Relaxed structures from a DFT study of Pd at the coincidence interface of Cu(111) with O-terminated α-quartz SiO2(0001)

They can include metastable forms and reference structures, such as a clean host or a free molecule. Learned potentials proposed many of the starting structures, and made any amorphous part.

A periodic cell (Cu86O36PdSi15), relaxed in r2SCAN with the first 21 atoms held:
138
Lattice="7.585 4.3792 0 -7.585 4.3792 0 0.9284 1.6236 25.1475" pbc="T T T"
Si -5.202 5.273 21.644
Si -0.145 5.273 21.644
Si 4.911 5.273 21.644
O -0.626 3.957 22.442
O 4.431 3.957 22.442
O 1.903 8.336 22.442
O -5.014 6.44 22.781
O 0.042 6.44 22.781
O 5.099 6.44 22.781
Cu -2.304 3.803 23.806
Cu 2.752 3.803 23.806
Cu 0.224 8.182 23.806
Cu 0.218 3.717 24.172
Cu -6.228 5.935 24.248
Cu -3.625 5.899 24.156
Cu -1.172 5.935 24.248
Cu 1.432 5.899 24.156
Cu 3.885 5.936 24.248
Cu 6.489 5.899 24.156
Cu -2.31 8.096 24.172
Cu 2.747 8.097 24.172
Cu -2.048 1.406 1.005
Cu 0.509 1.424 1.019
Cu -3.319 3.567 0.987
Cu 1.738 3.567 0.988
Cu -4.577 5.786 1.006
Cu -2.019 5.803 1.019
Cu 0.48 5.787 1.006
Cu 3.038 5.804 1.019
Cu -0.791 7.945 0.988
Cu -5.829 3.579 1.073
Cu -0.772 3.579 1.07
Cu 4.284 3.579 1.072
Cu -2.051 2.865 3.084
Cu 0.496 2.867 3.102
Cu 3.005 2.866 3.088
Cu -5.833 5.061 3.086
Cu -3.306 5.053 3.07
Cu -0.774 5.06 3.082
Cu 1.753 5.054 3.07
Cu 4.283 5.06 3.084
Cu 6.808 5.052 3.07
Cu -2.033 7.244 3.104
Cu 0.478 7.245 3.088
Cu 3.024 7.247 3.102
Cu -0.783 2.138 5.137
Cu -2.047 4.333 5.137
Cu 0.491 4.338 5.147
Cu 3.014 4.334 5.142
Cu -3.315 6.516 5.144
Cu 1.748 6.522 5.143
Cu 0.48 8.711 5.145
Cu 1.75 2.144 5.161
Cu -4.575 4.338 5.151
Cu 5.542 4.329 5.151
Cu -0.776 6.517 5.159
Cu 4.28 6.52 5.156
Cu 0.476 1.414 7.201
Cu -3.322 3.62 7.208
Cu -0.772 3.615 7.173
Cu 1.758 3.616 7.223
Cu 4.266 3.601 7.202
Cu -4.58 5.803 7.237
Cu -2.054 5.794 7.2
Cu 0.491 5.804 7.229
Cu 3.009 5.797 7.204
Cu 5.54 5.777 7.211
Cu -0.777 7.98 7.228
Cu 1.736 7.987 7.203
Cu 0.508 2.872 9.233
Cu -0.793 5.098 9.244
Cu -2.07 7.257 9.245
Pd -2.03 2.884 9.346
Cu 3.02 2.886 9.331
Cu 4.22 5.032 9.267
Cu 6.839 5.047 9.324
Cu -5.867 5.05 9.261
Cu -3.314 5.12 9.331
Cu 1.753 5.084 9.327
Cu 2.96 7.247 9.256
Cu 0.494 7.264 9.331
Cu 1.695 2.096 11.23
Cu -4.641 4.335 11.229
Cu 0.398 4.332 11.213
Cu 5.469 4.341 11.222
Cu -0.838 6.487 11.228
Cu 4.184 6.455 11.282
Cu 2.935 4.298 11.449
Cu -0.822 2.137 11.522
Cu -2.111 4.324 11.499
Cu -3.352 6.53 11.475
Cu 1.69 6.516 11.476
Cu 0.427 8.686 11.451
Cu 1.03 3.241 13.314
Cu -1.485 7.625 13.315
Cu 3.545 7.633 13.34
O 2.6 4.142 13.439
O 0.083 8.532 13.441
O -0.524 2.312 13.522
O -2.466 4.149 13.465
O -3.041 6.695 13.502
O 2 6.684 13.504
Si -2.665 5.427 14.434
Si 2.391 5.408 14.421
Si 7.451 5.41 14.432
O 1.242 1.396 15.215
O -1.28 5.782 15.207
O 3.773 5.772 15.198
O 1.241 5.045 15.504
O 6.294 5.037 15.505
O -3.816 5.071 15.516
Si -5.214 5.322 16.283
Si -0.153 5.317 16.273
Si 4.899 5.313 16.269
O -0.612 3.935 16.962
O 4.438 3.932 16.959
O 1.925 8.311 16.965
O 5.083 6.496 17.346
O -5.042 6.499 17.366
O 0.032 6.496 17.353
Si -1.562 3.221 18.063
Si 3.493 3.223 18.069
Si 0.971 7.602 18.067
O -2.514 4.336 18.732
O 2.547 4.341 18.738
O 0.019 8.719 18.732
O -0.619 2.5 19.152
O -3.142 6.88 19.152
O 1.911 6.882 19.159
Si -2.665 5.501 19.851
Si 2.391 5.505 19.856
Si 7.447 5.502 19.852
O -6.291 5.757 20.544
O -1.231 5.754 20.541
O 3.825 5.761 20.545
O -3.771 5.028 20.922
O 1.288 5.027 20.927
O 6.342 5.026 20.922

A periodic cell (Cu86O36PdSi15), relaxed in r2SCAN with the first 21 atoms held:
138
Lattice="7.585 4.3792 0 -7.585 4.3792 0 0.9284 1.6236 25.1475" pbc="T T T"
Si -5.202 5.273 21.644
Si -0.145 5.273 21.644
Si 4.911 5.273 21.644
O -0.626 3.957 22.442
O 4.431 3.957 22.442
O 1.903 8.336 22.442
O -5.014 6.44 22.781
O 0.042 6.44 22.781
O 5.099 6.44 22.781
Cu -2.304 3.803 23.806
Cu 2.752 3.803 23.806
Cu 0.224 8.182 23.806
Cu 0.218 3.717 24.172
Cu -6.228 5.935 24.248
Cu -3.625 5.899 24.156
Cu -1.172 5.935 24.248
Cu 1.432 5.899 24.156
Cu 3.885 5.936 24.248
Cu 6.489 5.899 24.156
Cu -2.31 8.096 24.172
Cu 2.747 8.097 24.172
Cu -2.049 1.408 1.005
Cu 0.509 1.425 1.018
Cu -3.321 3.569 0.989
Cu 1.737 3.569 0.988
Cu -4.576 5.787 1.006
Cu -2.02 5.804 1.02
Cu 0.479 5.786 1.006
Cu 3.036 5.804 1.02
Cu -0.791 7.948 0.987
Cu -5.829 3.58 1.072
Cu -0.773 3.58 1.072
Cu 4.284 3.581 1.071
Cu -2.054 2.868 3.084
Cu 0.494 2.869 3.101
Cu 3.006 2.869 3.085
Cu -5.833 5.063 3.083
Cu -3.307 5.056 3.074
Cu -0.776 5.061 3.087
Cu 1.75 5.056 3.074
Cu 4.28 5.064 3.084
Cu 6.806 5.056 3.07
Cu -2.034 7.248 3.102
Cu 0.475 7.247 3.084
Cu 3.02 7.249 3.104
Cu -0.788 2.145 5.137
Cu -2.05 4.333 5.144
Cu 3.012 4.338 5.143
Cu -3.311 6.525 5.142
Cu 1.738 6.523 5.144
Cu 0.48 8.713 5.137
Cu 1.754 2.148 5.153
Cu -4.576 4.34 5.153
Cu 0.484 4.335 5.155
Cu 5.539 4.338 5.15
Cu -0.778 6.519 5.158
Cu 4.273 6.527 5.156
Cu 0.489 1.43 7.172
Cu -3.318 3.62 7.226
Cu -0.794 3.61 7.203
Cu 1.756 3.619 7.223
Cu 4.268 3.612 7.206
Cu -4.569 5.809 7.228
Cu -2.055 5.795 7.201
Cu 0.48 5.796 7.237
Cu 2.997 5.801 7.199
Cu 5.518 5.814 7.212
Cu -0.782 7.977 7.21
Cu 1.734 7.988 7.201
Cu 0.481 2.918 9.233
Cu -5.827 5.057 9.243
Cu 2.99 7.25 9.243
Cu -2.055 2.931 9.327
Cu 3.018 2.887 9.331
Cu -3.307 5.088 9.325
Cu -0.821 5.067 9.262
Cu 1.752 5.085 9.325
Cu 4.208 5.051 9.266
Pd 6.811 5.093 9.347
Cu -2.09 7.232 9.255
Cu 0.515 7.239 9.335
Cu 1.679 2.095 11.215
Cu -4.646 4.332 11.225
Cu 0.403 4.343 11.228
Cu -0.835 6.491 11.231
Cu 4.225 6.482 11.221
Cu 5.425 4.319 11.282
Cu -2.108 4.317 11.447
Cu 2.932 4.3 11.447
Cu -0.832 2.151 11.524
Cu -3.366 6.514 11.475
Cu 1.712 6.515 11.468
Cu 0.436 8.672 11.507
Cu 1.038 3.226 13.313
Cu -1.476 7.6 13.343
Cu 3.571 7.607 13.313
O -2.448 4.136 13.437
O 2.607 4.13 13.44
O -0.519 2.3 13.523
O -3.038 6.677 13.499
O 2.018 6.671 13.491
O 0.089 8.51 13.481
Si -2.66 5.4 14.42
Si 2.398 5.399 14.417
Si 7.456 5.408 14.445
O 1.251 1.402 15.217
O -1.279 5.765 15.2
O 3.779 5.762 15.197
O -3.813 5.041 15.5
O 1.244 5.043 15.498
O 6.303 5.049 15.524
Si -5.203 5.312 16.277
Si -0.15 5.311 16.268
Si 4.901 5.317 16.277
O -0.606 3.931 16.962
O 4.448 3.936 16.97
O 1.924 8.308 16.963
O 0.03 6.496 17.344
O 5.073 6.506 17.348
O -5.017 6.489 17.358
Si -1.562 3.223 18.064
Si 3.5 3.221 18.071
Si 0.969 7.598 18.063
O -2.508 4.342 18.733
O 2.542 4.333 18.737
O 0.019 8.713 18.733
O -0.62 2.495 19.15
O -3.14 6.884 19.161
O 1.91 6.875 19.153
Si -2.664 5.503 19.854
Si 2.391 5.499 19.854
Si 7.447 5.499 19.851
O -6.29 5.756 20.543
O -1.23 5.757 20.543
O 3.825 5.756 20.542
O -3.77 5.026 20.923
O 1.288 5.025 20.926
O 6.343 5.025 20.923

A periodic cell (Cu86O36PdSi15), relaxed in r2SCAN with the first 21 atoms held:
138
Lattice="7.585 4.3792 0 -7.585 4.3792 0 0.9284 1.6236 25.1475" pbc="T T T"
Si -5.202 5.273 21.644
Si -0.145 5.273 21.644
Si 4.911 5.273 21.644
O -0.626 3.957 22.442
O 4.431 3.957 22.442
O 1.903 8.336 22.442
O -5.014 6.44 22.781
O 0.042 6.44 22.781
O 5.099 6.44 22.781
Cu -2.304 3.803 23.806
Cu 2.752 3.803 23.806
Cu 0.224 8.182 23.806
Cu 0.218 3.717 24.172
Cu -6.228 5.935 24.248
Cu -3.625 5.899 24.156
Cu -1.172 5.935 24.248
Cu 1.432 5.899 24.156
Cu 3.885 5.936 24.248
Cu 6.489 5.899 24.156
Cu -2.31 8.096 24.172
Cu 2.747 8.097 24.172
Cu -2.052 1.404 1.007
Cu 0.506 1.422 1.019
Cu -3.323 3.565 0.987
Cu 1.735 3.564 0.987
Cu -4.579 5.784 1.005
Cu -2.022 5.801 1.021
Cu 0.476 5.783 1.006
Cu 3.035 5.8 1.021
Cu -0.793 7.945 0.987
Cu -5.832 3.577 1.071
Cu -0.775 3.578 1.073
Cu 4.281 3.578 1.073
Cu -2.061 2.864 3.086
Cu 0.488 2.863 3.102
Cu 3.001 2.862 3.085
Cu 1.745 5.046 3.072
Cu -5.838 5.057 3.082
Cu -3.311 5.051 3.071
Cu -0.782 5.057 3.091
Cu 4.275 5.057 3.091
Cu 6.801 5.051 3.069
Cu -2.037 7.244 3.105
Cu 0.471 7.24 3.083
Cu 3.017 7.242 3.103
Cu -0.801 2.139 5.136
Cu -4.579 4.33 5.147
Cu -2.059 4.33 5.149
Cu 3.002 4.323 5.148
Cu -3.314 6.519 5.14
Cu 1.734 6.506 5.137
Cu 0.471 8.706 5.134
Cu 1.743 2.138 5.153
Cu 0.475 4.324 5.158
Cu 5.536 4.333 5.158
Cu -0.782 6.517 5.164
Cu 4.265 6.518 5.164
Cu 0.444 1.422 7.166
Cu -3.324 3.607 7.238
Cu -0.808 3.602 7.206
Cu 1.738 3.597 7.237
Cu 4.262 3.604 7.207
Cu -4.565 5.804 7.203
Cu -2.056 5.791 7.206
Cu 0.469 5.78 7.236
Cu 2.992 5.781 7.205
Cu 5.516 5.798 7.234
Cu -0.787 7.985 7.233
Cu 1.729 7.954 7.168
Cu -2.05 2.886 9.329
Cu 0.431 2.893 9.259
Cu 3.029 2.907 9.336
Pd -5.884 5.047 9.27
Cu -0.825 5.046 9.273
Cu -3.281 5.079 9.334
Cu 1.748 5.069 9.326
Cu 4.23 5.051 9.271
Cu 6.753 5.08 9.315
Cu -2.075 7.246 9.252
Cu 0.462 7.214 9.32
Cu 2.992 7.214 9.259
Cu 5.479 4.339 11.233
Cu 0.429 4.352 11.24
Cu -0.824 6.486 11.238
Cu 4.248 6.485 11.24
Cu 1.717 2.143 11.278
Cu -4.596 4.331 11.279
Cu -0.808 2.146 11.454
Cu -2.08 4.31 11.46
Cu 2.969 4.324 11.458
Cu -3.331 6.531 11.461
Cu 1.721 6.527 11.457
Cu 0.433 8.687 11.471
Cu 1.045 3.251 13.339
Cu -1.49 7.616 13.321
Cu 3.61 7.606 13.34
O -0.501 2.3 13.481
O -2.414 4.147 13.46
O 2.616 4.154 13.453
O -3.048 6.683 13.489
O 2.036 6.7 13.486
O 0.081 8.514 13.453
Si -2.663 5.419 14.424
Si 2.392 5.428 14.421
Si 7.45 5.412 14.418
O 1.235 1.401 15.211
O -1.302 5.805 15.225
O 3.761 5.794 15.22
O -3.828 5.048 15.487
O 1.221 5.072 15.482
O 6.284 5.063 15.488
Si -5.214 5.32 16.27
Si -0.162 5.332 16.273
Si 4.899 5.327 16.273
O -0.608 3.942 16.956
O 4.45 3.941 16.96
O 1.922 8.317 16.964
O -5.023 6.503 17.345
O 0.032 6.502 17.359
O 5.09 6.503 17.354
Si -1.554 3.23 18.064
Si 3.5 3.228 18.063
Si 0.973 7.608 18.069
O -2.507 4.346 18.73
O 2.547 4.344 18.729
O 0.021 8.726 18.732
O -0.61 2.51 19.152
O -3.143 6.885 19.153
O 1.916 6.886 19.158
Si -2.665 5.507 19.852
Si 2.391 5.504 19.852
Si 7.449 5.509 19.852
O -6.289 5.761 20.545
O -1.233 5.76 20.545
O 3.824 5.757 20.544
O -3.771 5.029 20.919
O 1.285 5.026 20.92
O 6.342 5.032 20.919

A periodic cell (Cu86O36PdSi15), relaxed in r2SCAN with the first 21 atoms held:
138
Lattice="7.585 4.3792 0 -7.585 4.3792 0 0.9284 1.6236 25.1475" pbc="T T T"
Si -5.202 5.273 21.644
Si -0.145 5.273 21.644
Si 4.911 5.273 21.644
O -0.626 3.957 22.442
O 4.431 3.957 22.442
O 1.903 8.336 22.442
O -5.014 6.44 22.781
O 0.042 6.44 22.781
O 5.099 6.44 22.781
Cu -2.304 3.803 23.806
Cu 2.752 3.803 23.806
Cu 0.224 8.182 23.806
Cu 0.218 3.717 24.172
Cu -6.228 5.935 24.248
Cu -3.625 5.899 24.156
Cu -1.172 5.935 24.248
Cu 1.432 5.899 24.156
Cu 3.885 5.936 24.248
Cu 6.489 5.899 24.156
Cu -2.31 8.096 24.172
Cu 2.747 8.097 24.172
Cu -2.053 1.407 1.006
Cu 0.504 1.424 1.021
Cu -3.323 3.567 0.987
Cu 1.733 3.567 0.989
Cu -4.581 5.785 1.006
Cu -2.023 5.803 1.021
Cu 0.476 5.786 1.006
Cu 3.033 5.803 1.019
Cu -0.795 7.947 0.989
Cu -5.833 3.579 1.071
Cu -0.776 3.58 1.074
Cu 4.281 3.579 1.074
Cu -2.059 2.867 3.086
Cu 0.486 2.867 3.109
Cu 2.997 2.863 3.088
Cu -5.842 5.06 3.084
Cu -3.313 5.054 3.071
Cu -0.781 5.062 3.088
Cu 1.743 5.052 3.07
Cu 4.272 5.06 3.085
Cu 6.796 5.055 3.074
Cu -2.042 7.246 3.109
Cu 0.467 7.246 3.084
Cu 3.015 7.246 3.102
Cu -0.801 2.144 5.148
Cu -4.584 4.337 5.148
Cu -2.053 4.337 5.141
Cu 2.997 4.325 5.139
Cu -3.325 6.516 5.149
Cu 1.729 6.519 5.136
Cu 0.462 8.716 5.138
Cu 1.738 2.137 5.165
Cu 0.476 4.336 5.159
Cu 5.524 4.337 5.159
Cu -0.788 6.525 5.165
Cu 4.268 6.521 5.155
Cu 0.452 1.421 7.205
Cu -3.304 3.624 7.2
Cu -0.8 3.611 7.208
Cu 1.732 3.601 7.231
Cu 4.25 3.6 7.207
Cu -4.592 5.793 7.246
Cu -2.063 5.801 7.207
Cu 0.467 5.802 7.24
Cu 2.988 5.773 7.17
Cu 5.515 5.803 7.245
Cu -0.806 7.997 7.23
Cu 1.701 7.999 7.17
Cu -2.018 2.89 9.34
Cu 0.445 2.875 9.257
Cu 3.008 2.882 9.332
Cu 1.718 5.046 9.318
Cu 4.237 5.027 9.275
Cu -5.911 5.087 9.274
Cu -3.301 5.117 9.336
Cu -0.83 5.06 9.269
Cu 6.789 5.093 9.326
Cu -2.083 7.257 9.257
Cu 0.431 7.271 9.322
Pd 2.973 7.256 9.265
Cu 1.7 2.137 11.24
Cu 5.488 4.346 11.239
Cu 0.412 4.356 11.238
Cu -0.829 6.494 11.239
Cu -4.641 4.405 11.279
Cu 4.271 6.473 11.282
Cu -2.099 4.326 11.445
Cu 2.959 4.328 11.44
Cu 0.43 8.707 11.438
Cu -0.806 2.158 11.48
Cu 1.706 6.538 11.495
Cu -3.342 6.552 11.482
Cu 1.044 3.256 13.326
Cu -1.471 7.63 13.326
Cu 3.575 7.632 13.336
O -2.443 4.161 13.433
O 2.615 4.158 13.431
O 0.096 8.54 13.431
O -0.508 2.322 13.512
O -3.029 6.705 13.511
O 2.019 6.698 13.514
Si -2.648 5.423 14.421
Si 2.407 5.417 14.423
Si 7.466 5.42 14.421
O 1.26 1.4 15.203
O -1.266 5.774 15.202
O 3.789 5.775 15.201
O 1.256 5.045 15.503
O 6.312 5.046 15.498
O -3.801 5.055 15.501
Si -5.195 5.324 16.27
Si -0.138 5.32 16.271
Si 4.919 5.32 16.268
O -0.592 3.942 16.97
O 4.464 3.942 16.967
O 1.937 8.323 16.967
O -5.016 6.508 17.345
O 0.042 6.508 17.341
O 5.099 6.506 17.341
Si -1.551 3.23 18.065
Si 3.507 3.232 18.064
Si 0.979 7.611 18.063
O -2.508 4.344 18.729
O 2.551 4.346 18.73
O 0.023 8.725 18.729
O -0.616 2.506 19.158
O -3.141 6.886 19.157
O 1.915 6.886 19.156
Si -2.665 5.505 19.852
Si 2.392 5.506 19.852
Si 7.448 5.505 19.852
O -6.29 5.758 20.546
O -1.233 5.757 20.544
O 3.824 5.759 20.545
O -3.771 5.028 20.92
O 1.286 5.028 20.92
O 6.342 5.026 20.921

A periodic cell (Cu86O36PdSi15), relaxed in r2SCAN with the first 21 atoms held:
138
Lattice="7.585 4.3792 0 -7.585 4.3792 0 0.9284 1.6236 25.1475" pbc="T T T"
Si -5.202 5.273 21.644
Si -0.145 5.273 21.644
Si 4.911 5.273 21.644
O -0.626 3.957 22.442
O 4.431 3.957 22.442
O 1.903 8.336 22.442
O -5.014 6.44 22.781
O 0.042 6.44 22.781
O 5.099 6.44 22.781
Cu -2.304 3.803 23.806
Cu 2.752 3.803 23.806
Cu 0.224 8.182 23.806
Cu 0.218 3.717 24.172
Cu -6.228 5.935 24.248
Cu -3.625 5.899 24.156
Cu -1.172 5.935 24.248
Cu 1.432 5.899 24.156
Cu 3.885 5.936 24.248
Cu 6.489 5.899 24.156
Cu -2.31 8.096 24.172
Cu 2.747 8.097 24.172
Cu -2.047 1.401 1.007
Cu 0.509 1.419 1.02
Cu -3.319 3.561 0.987
Cu 1.738 3.562 0.987
Cu -4.576 5.78 1.007
Cu -2.019 5.798 1.02
Cu 0.481 5.781 1.007
Cu 3.037 5.798 1.021
Cu -0.791 7.941 0.987
Cu -5.829 3.575 1.074
Cu -0.772 3.575 1.073
Cu 4.284 3.574 1.073
Cu -2.051 2.856 3.085
Cu 0.497 2.858 3.105
Cu 3.005 2.856 3.087
Cu -3.306 5.043 3.071
Cu 1.751 5.044 3.073
Cu 6.809 5.043 3.072
Cu -5.832 5.052 3.088
Cu -0.774 5.051 3.088
Cu 4.282 5.051 3.085
Cu -2.033 7.235 3.105
Cu 0.476 7.236 3.087
Cu 3.023 7.237 3.105
Cu -0.781 2.127 5.14
Cu -2.044 4.317 5.141
Cu 3.011 4.318 5.14
Cu -3.312 6.502 5.142
Cu 1.743 6.507 5.143
Cu 0.483 8.698 5.145
Cu 1.754 2.129 5.165
Cu -4.571 4.322 5.156
Cu 0.488 4.322 5.158
Cu 5.544 4.319 5.152
Cu -0.775 6.507 5.165
Cu 4.281 6.507 5.158
Cu 0.478 1.399 7.202
Cu -3.306 3.596 7.222
Cu -0.785 3.589 7.199
Cu 1.754 3.595 7.234
Cu 4.268 3.584 7.192
Cu -4.574 5.78 7.242
Cu -2.052 5.772 7.2
Cu 0.484 5.782 7.243
Cu 3.003 5.777 7.191
Cu 5.544 5.78 7.221
Cu -0.777 7.973 7.231
Cu 1.738 7.968 7.203
Cu 0.469 2.852 9.242
Cu 4.253 5.02 9.223
Cu -2.065 7.219 9.231
Cu 2.987 7.236 9.226
Cu -2.019 2.872 9.293
Cu 3.027 2.866 9.325
Cu -5.872 5.032 9.26
Cu -0.815 5.033 9.258
Cu -3.302 5.057 9.329
Cu 1.768 5.068 9.325
Cu 6.812 5.067 9.319
Cu 0.496 7.245 9.329
Cu 1.711 2.081 11.225
Cu -4.65 4.33 11.237
Cu 0.426 4.325 11.216
Cu 5.498 4.27 11.204
Cu -0.825 6.465 11.225
Pd 4.239 6.451 11.297
Cu 0.43 8.674 11.444
Cu -0.764 2.134 11.452
Cu 2.931 4.244 11.452
Cu -2.065 4.318 11.456
Cu -3.34 6.492 11.461
Cu 1.666 6.499 11.484
Cu 1.051 3.24 13.311
Cu -1.466 7.619 13.318
O -2.473 4.154 13.444
Cu 3.517 7.667 13.395
O 0.091 8.543 13.436
O -0.513 2.324 13.489
O 2.62 4.144 13.453
O -3.027 6.699 13.483
O 1.987 6.687 13.511
Si -2.664 5.428 14.418
Si 2.387 5.412 14.425
Si 7.444 5.429 14.415
O 1.229 1.411 15.214
O -1.286 5.78 15.205
O 3.755 5.791 15.218
O 1.232 5.037 15.499
O -3.828 5.079 15.493
O 6.279 5.059 15.479
Si -5.22 5.331 16.272
Si -0.157 5.318 16.27
Si 4.895 5.322 16.267
O -0.614 3.939 16.965
O 4.447 3.935 16.955
O 1.922 8.321 16.958
O 0.032 6.503 17.344
O -5.037 6.506 17.357
O 5.087 6.495 17.352
Si -1.561 3.223 18.067
Si 3.499 3.227 18.063
Si 0.972 7.606 18.06
O -2.514 4.336 18.736
O 2.552 4.344 18.735
O 0.02 8.721 18.73
O -3.141 6.881 19.148
O 1.913 6.884 19.15
O -0.616 2.503 19.155
Si -2.666 5.504 19.851
Si 2.392 5.507 19.852
Si 7.447 5.503 19.851
O -6.291 5.757 20.545
O -1.232 5.757 20.543
O 3.823 5.762 20.546
O -3.77 5.031 20.923
O 1.287 5.03 20.922
O 6.342 5.026 20.921

A periodic cell (Cu86O36PdSi15), relaxed in r2SCAN with the first 21 atoms held:
138
Lattice="7.585 4.3792 0 -7.585 4.3792 0 0.9284 1.6236 25.1475" pbc="T T T"
Si -5.202 5.273 21.644
Si -0.145 5.273 21.644
Si 4.911 5.273 21.644
O -0.626 3.957 22.442
O 4.431 3.957 22.442
O 1.903 8.336 22.442
O -5.014 6.44 22.781
O 0.042 6.44 22.781
O 5.099 6.44 22.781
Cu -2.304 3.803 23.806
Cu 2.752 3.803 23.806
Cu 0.224 8.182 23.806
Cu 0.218 3.717 24.172
Cu -6.228 5.935 24.248
Cu -3.625 5.899 24.156
Cu -1.172 5.935 24.248
Cu 1.432 5.899 24.156
Cu 3.885 5.936 24.248
Cu 6.489 5.899 24.156
Cu -2.31 8.096 24.172
Cu 2.747 8.097 24.172
Cu -2.054 1.409 1.006
Cu 0.504 1.427 1.021
Cu -3.324 3.57 0.988
Cu 1.733 3.57 0.988
Cu -4.582 5.789 1.005
Cu -2.024 5.806 1.021
Cu 0.475 5.789 1.005
Cu 3.033 5.806 1.021
Cu -0.794 7.95 0.989
Cu -5.833 3.582 1.073
Cu -0.776 3.582 1.073
Cu 4.28 3.582 1.073
Cu -2.061 2.872 3.085
Cu 0.486 2.873 3.105
Cu 2.996 2.872 3.087
Cu -5.841 5.067 3.085
Cu -3.315 5.06 3.071
Cu -0.783 5.066 3.088
Cu 1.741 5.059 3.072
Cu 4.273 5.066 3.088
Cu 6.798 5.06 3.073
Cu -2.041 7.253 3.105
Cu 0.469 7.251 3.087
Cu 3.015 7.251 3.106
Cu -0.801 2.15 5.141
Cu -2.06 4.342 5.141
Cu 2.997 4.34 5.145
Cu -3.324 6.53 5.14
Cu 1.731 6.526 5.142
Cu 0.468 8.72 5.14
Cu 1.738 2.151 5.158
Cu -4.584 4.344 5.153
Cu 0.473 4.343 5.159
Cu 5.53 4.344 5.159
Cu -0.787 6.53 5.163
Cu 4.268 6.528 5.162
Cu 0.454 1.43 7.19
Cu -3.322 3.621 7.224
Cu -0.811 3.619 7.201
Cu 1.733 3.622 7.232
Cu 4.25 3.618 7.205
Cu -4.59 5.814 7.222
Cu -2.066 5.81 7.196
Cu 0.466 5.81 7.241
Cu 2.987 5.804 7.201
Cu 5.52 5.811 7.241
Cu -0.793 8.003 7.234
Cu 1.72 7.995 7.193
Cu 0.432 2.89 9.232
Cu -5.899 5.083 9.222
Cu -2.083 7.269 9.243
Cu 2.972 7.257 9.226
Cu -2.059 2.9 9.332
Cu 3.005 2.896 9.325
Cu -3.306 5.107 9.29
Cu -0.836 5.068 9.257
Cu 1.736 5.097 9.326
Cu 4.218 5.068 9.262
Cu 6.794 5.099 9.32
Cu 0.484 7.283 9.327
Cu 1.649 2.159 11.208
Cu 0.399 4.351 11.223
Cu 5.455 4.361 11.223
Cu -0.838 6.499 11.218
Cu 4.216 6.482 11.24
Pd -4.661 4.368 11.292
Cu 2.938 4.321 11.444
Cu 0.357 8.698 11.444
Cu -0.846 2.16 11.467
Cu -2.074 4.336 11.454
Cu 1.666 6.503 11.484
Cu -3.331 6.577 11.462
Cu 1.022 3.236 13.318
Cu -1.481 7.619 13.31
O 2.599 4.126 13.438
Cu 3.627 7.569 13.398
O 0.094 8.511 13.449
O -0.523 2.289 13.491
O -2.417 4.147 13.452
O -3.036 6.692 13.497
O 2.041 6.672 13.5
Si -2.655 5.42 14.42
Si 2.394 5.391 14.422
Si 7.455 5.402 14.421
O 1.243 1.401 15.205
O 3.775 5.749 15.207
O -1.286 5.791 15.216
O 1.234 5.04 15.497
O 6.302 5.042 15.503
O -3.818 5.05 15.49
Si -5.209 5.319 16.265
Si -0.155 5.318 16.272
Si 4.91 5.306 16.275
O -0.613 3.935 16.96
O 4.462 3.926 16.973
O 1.924 8.315 16.958
O -5.024 6.497 17.346
O 5.085 6.495 17.345
O 0.039 6.493 17.354
Si -1.56 3.22 18.062
Si 3.5 3.218 18.068
Si 0.977 7.602 18.063
O -2.512 4.332 18.735
O 2.548 4.336 18.732
O 0.023 8.714 18.734
O -0.615 2.496 19.149
O -3.149 6.874 19.16
O 1.922 6.882 19.151
Si -2.666 5.496 19.855
Si 2.393 5.501 19.85
Si 7.449 5.5 19.851
O -6.288 5.757 20.543
O -1.233 5.754 20.543
O 3.825 5.755 20.543
O -3.77 5.021 20.927
O 1.286 5.029 20.921
O 6.343 5.027 20.922
